Relaxed structures from a DFT study of the aqueous equilibrium [Ca(H2O)8]²⁺ + NH2OH ⇌ [Ca(NH2OH)(H2O)7]²⁺ + H2O; ligand, in any protonation state: hydroxylamine

They can include metastable forms and fragments. Learned potentials proposed many of the starting structures.

A dissolved species (1 Ca, 17 H, 1 N and 8 O atoms, charge +2, singlet), relaxed in B3LYP-D4 in a continuum of water:
27
pbc="F F F"
Ca 0.048 0.19 -0.305
N -0.841 -2.156 1.805
O -0.364 -2.058 0.507
H -1.865 -2.036 1.841
H -0.621 -3.072 2.223
O 0.013 2.622 0.169
O 0.044 -1.335 -2.247
O 1.852 1.221 -1.587
O 0.617 0.279 2.13
O 2.14 -1.255 0.17
O -2.097 0.469 0.884
O -1.493 1.094 -1.98
H 0.563 -1.116 -3.036
H -1.679 2.043 -2.046
H -0.538 2.949 0.896
H 1.54 0.131 2.393
H 2.49 0.672 -2.069
H -2.819 0.945 0.445
H 2.606 -1.65 -0.582
H 1.407 -1.884 0.389
H -2.133 0.755 1.81
H -0.419 -1.415 2.398
H 0.214 -2.276 -2.086
H -1.52 0.762 -2.89
H 0.846 3.113 0.247
H 0.312 1.02 2.675
H 1.696 1.989 -2.158

A dissolved species (1 Ca, 15 H, 1 N and 7 O atoms, charge +2, singlet), relaxed in B3LYP-D4 in a continuum of water:
24
pbc="F F F"
Ca -0.363 -0.054 -0.127
N 2.849 -0.146 -0.718
O 1.625 -0.532 -1.237
H 2.754 0.083 0.292
H 3.225 0.688 -1.196
O -2.579 0.606 -0.897
O -1.563 0.856 1.793
O -0.93 -1.427 -2.059
O 1.359 0.246 1.654
O -0.712 -2.145 1.004
O 0.251 2.234 -0.58
H -0.675 -2.276 1.964
H 0.904 2.478 -1.255
H 1.414 1.094 2.124
H -2.851 0.546 -1.826
H -1.191 0.827 2.688
H -1.787 -1.86 -2.197
H -0.353 2.99 -0.522
H -0.535 -3.015 0.616
H -2.524 0.802 1.912
H 1.461 -0.431 2.342
H 3.555 -0.892 -0.812
H -0.273 -2.037 -2.427
H -3.059 1.368 -0.538

A dissolved species (1 Ca, 13 H, 1 N and 6 O atoms, charge +2, singlet), relaxed in B3LYP-D4 in a continuum of water:
21
pbc="F F F"
Ca 0.019 0.311 -0.279
N 1.363 -2.138 1.354
O 1.613 -1.176 0.391
H 1.491 -3.092 0.98
H 0.389 -2.066 1.706
O -1.886 1.669 -0.73
O -1.297 -0.897 1.348
O 0.661 1.898 1.363
O -0.744 -1.141 -1.997
O 1.338 1.464 -1.87
H 1.997 -2.041 2.163
H -1.936 2.403 -1.361
H -2.768 1.606 -0.331
H -2.02 -1.494 1.096
H -1.572 -0.504 2.192
H 0.273 2.771 1.531
H 1.449 1.847 1.925
H -0.301 -1.948 -2.3
H -1.424 -0.948 -2.66
H 1.894 2.243 -1.717
H 1.461 1.232 -2.804

A dissolved species (1 Ca, 19 H, 1 N and 9 O atoms, charge +2, singlet), relaxed in B3LYP-D4 in a continuum of water:
30
pbc="F F F"
Ca -0.031 -0.141 -0.227
N 0.162 1.789 1.661
O -0.227 1.258 2.928
H -0.459 2.578 1.457
H 1.106 2.172 1.77
O 2.042 1.208 -0.589
O -2.317 -0.533 -1.532
O 0.423 -0.469 -2.656
O -0.792 -2.519 -0.42
O 0.826 -1.106 1.911
O -2.007 -0.109 1.298
O -0.857 2.003 -1.176
O 1.993 -1.742 -0.764
H -0.181 1.963 3.598
H 2.569 0.971 -1.368
H 2.691 1.307 0.125
H -2.352 -0.4 -2.492
H -3.114 -0.104 -1.187
H 0.542 0.28 -3.259
H 1.275 -0.937 -2.646
H -0.92 -3.065 0.37
H -1.683 -2.362 -0.779
H 0.659 -0.474 2.636
H 1.765 -1.336 1.976
H -1.731 0.224 2.172
H -2.487 -0.932 1.47
H -1.403 1.956 -1.976
H -0.225 2.719 -1.342
H 2.875 -1.525 -0.428
H 1.858 -2.674 -0.531

A dissolved species (1 Ca, 13 H, 1 N and 6 O atoms, charge +2, singlet), relaxed in B3LYP-D4 in a continuum of water:
21
pbc="F F F"
Ca 0.021 -0.48 0.092
N -0.301 2.837 -0.295
O -0.145 1.64 -1.053
H -1.164 3.289 -0.612
H 0.482 3.454 -0.536
O -0.252 1.124 1.815
O 2.369 -0.329 0.32
O -2.324 -0.784 0.129
O 0.176 -2.533 1.233
O 0.189 -1.388 -2.072
H -0.121 1.846 -2.005
H -0.27 1.982 1.307
H 0.337 1.26 2.573
H 2.85 0.099 1.045
H 3.033 -0.833 -0.175
H -2.922 -0.555 0.857
H -2.846 -1.329 -0.48
H -0.558 -3.107 1.503
H 0.981 -2.955 1.571
H 0.203 -0.91 -2.916
H 0.26 -2.329 -2.3

A dissolved species (1 Ca, 17 H, 1 N and 8 O atoms, charge +2, singlet), relaxed in B3LYP-D4 in a continuum of water:
27
pbc="F F F"
Ca -0.269 0.156 -0.219
N 2.039 -1.64 1.248
O 1.235 -1.7 0.12
H 1.551 -1.116 2.002
H 2.264 -2.583 1.6
O -2.115 1.525 0.582
O -1.801 -1.589 0.681
O 1.684 1.479 0.479
O 1.54 -0.219 -2.024
O -1.626 -0.625 -2.096
O -0.449 2.115 -1.72
O -0.007 0.048 2.285
H 2.932 -1.16 1.059
H -2.734 1.959 -0.025
H -2.645 1.279 1.355
H -2.724 -1.63 0.389
H -1.487 -2.506 0.65
H 1.736 1.925 1.338
H 2.101 2.089 -0.148
H 1.76 -0.943 -1.386
H 1.31 -0.663 -2.853
H -1.458 -0.328 -3.004
H -1.904 -1.551 -2.178
H 0.28 2.276 -2.34
H -0.674 2.99 -1.367
H -0.738 -0.405 2.735
H 0.2 0.817 2.839

A dissolved species (1 Ca, 17 H, 1 N and 8 O atoms, charge +2, singlet), relaxed in B3LYP-D4 in a continuum of water:
27
pbc="F F F"
Ca -0.282 0.143 0.163
N 2.314 -0.749 -1.69
O 1.314 0.211 -1.697
H 3.135 -0.437 -1.148
H 1.964 -1.626 -1.256
O 0.371 -2.228 -0.237
O -2.699 0.015 0.369
O -0.638 2.273 -0.997
O -1.153 -0.59 -2.159
O -0.794 1.801 1.942
O -0.477 -1.087 2.308
O 1.894 0.438 1.22
H 2.64 -0.967 -2.644
H -0.214 -0.348 -2.365
H 0.579 -2.828 0.496
H -0.166 -2.752 -0.853
H -3.265 -0.341 -0.333
H -3.167 -0.171 1.197
H -0.712 3.088 -0.476
H -0.085 2.507 -1.758
H -1.701 0.028 -2.665
H -1.6 2.338 1.888
H -0.105 2.414 2.242
H -0.778 -2.007 2.349
H -0.927 -0.637 3.039
H 1.999 0.45 2.184
H 2.554 1.063 0.882

A dissolved species with 12 outer waters (1 Ca, 41 H, 1 N and 20 O atoms, charge +2, singlet), relaxed in B3LYP-D4 in a continuum of water:
63
pbc="F F F"
Ca 0.281 0.141 0.196
N -1.069 -2.158 2.111
O -0.423 -2.068 0.882
H -2.091 -2.009 1.985
H -0.924 -3.083 2.542
O 0.135 2.569 0.933
O 0.658 -1.297 -1.883
O 1.762 1.583 -1.142
O 0.66 0.041 2.675
O 2.593 -0.828 0.457
O -2.008 0.665 1.34
O -1.457 0.687 -1.52
H 1.599 -1.56 -1.985
H -1.795 1.596 -1.353
H -0.008 2.68 1.904
H 1.613 -0.059 2.902
H 2.348 1.218 -1.834
H -2.347 1.471 0.921
H 3.049 -0.905 -0.409
H 2.465 -1.771 0.732
H -2.703 -0.021 1.178
H -0.678 -1.435 2.746
H 0.128 -2.126 -1.853
H -1.073 0.721 -2.418
H 0.947 3.058 0.732
H 0.389 0.869 3.128
H 1.26 2.274 -1.634
O 0.276 3.225 -2.837
H 0.112 2.402 -3.337
H -0.527 3.358 -2.293
O -2.576 1.211 4.003
H -3.417 1.692 4.031
H -2.448 0.972 3.053
O -1.771 3.326 -0.883
H -1.163 3.214 -0.113
H -2.474 3.929 -0.602
O 0.181 0.473 -3.874
H 0.351 -0.29 -3.261
H -0.224 0.094 -4.669
O 2.951 0.806 -3.647
H 3.438 1.397 -4.239
H 2.022 0.785 -3.968
O 3.422 -1.383 -2.122
H 4.055 -2.05 -2.425
H 3.436 -0.651 -2.783
O -0.232 2.504 3.642
H 0.149 3.035 4.356
H -1.123 2.199 3.947
O -3.622 -1.481 1.029
H -3.599 -1.55 0.036
H -4.554 -1.464 1.291
O -3.209 -1.497 -1.626
H -2.558 -2.232 -1.652
H -2.65 -0.686 -1.629
O -1.129 -3.306 -1.322
H -0.947 -2.997 -0.387
H -1.02 -4.268 -1.327
O 3.433 0.013 2.91
H 3.888 -0.719 3.354
H 3.352 -0.268 1.967
O 1.885 -3.397 1.053
H 0.976 -2.987 1.014
H 2.007 -3.663 1.977

A dissolved species with 12 outer waters (1 Ca, 43 H, 1 N and 21 O atoms, charge +2, singlet), relaxed in B3LYP-D4 in a continuum of water:
66
pbc="F F F"
Ca -0.085 -0.241 -0.11
N 0.631 1.72 1.42
O 0.679 1.344 2.797
H 0.02 2.539 1.347
H 1.571 2.03 1.159
O 2.189 0.242 -0.94
O -2.35 -0.127 -1.212
O 0.218 -1.417 -2.319
O -0.943 -2.589 0.188
O 1.341 -1.153 1.752
O -1.613 -0.004 1.924
O -0.199 1.997 -1.325
O 2.248 -3.095 -1.5
H 1.083 2.118 3.283
H 2.453 1.183 -0.925
H 2.917 -0.264 -0.52
H -2.216 0.317 -2.076
H -2.965 0.437 -0.692
H 0.981 -2.022 -2.134
H -0.533 -2.01 -2.496
H -0.269 -3.307 0.234
H -1.518 -2.82 -0.576
H 1.319 -0.414 2.395
H 1.09 -1.957 2.267
H -1.052 0.442 2.587
H -1.86 -0.87 2.321
H -0.54 1.806 -2.227
H -0.854 2.601 -0.893
H 2.886 -2.584 -0.963
H 1.805 -3.661 -0.833
O -1.857 3.539 0.174
H -2.576 2.898 0.389
H -2.3 4.3 -0.23
O 3.687 -1.597 0.437
H 2.953 -1.478 1.088
H 4.517 -1.524 0.93
O -2.433 -2.694 -2.104
H -3.247 -3.18 -2.299
H -2.701 -1.784 -1.84
O 2.259 3.072 -0.998
H 1.33 2.813 -1.233
H 2.63 3.483 -1.793
O 1.872 3.556 3.691
H 1.285 4.174 4.154
H 2.075 3.992 2.824
O -3.544 1.447 0.712
H -2.958 0.931 1.32
H -4.425 1.456 1.115
O -1.179 0.798 -3.567
H -1.361 0.983 -4.518
H -0.569 0.038 -3.532
O 0.984 -4.527 0.586
H 0.682 -5.445 0.52
H 0.962 -4.301 1.546
O 0.604 -3.44 3.079
H -0.365 -3.273 3.156
H 0.924 -3.642 3.971
O -1.982 -2.63 2.653
H -2.822 -3.093 2.791
H -1.751 -2.74 1.692
O 2.393 4.704 1.252
H 3.246 5.162 1.204
H 2.36 4.135 0.446
O -1.753 1.422 -6.185
H -0.981 1.386 -6.772
H -2.393 0.815 -6.59
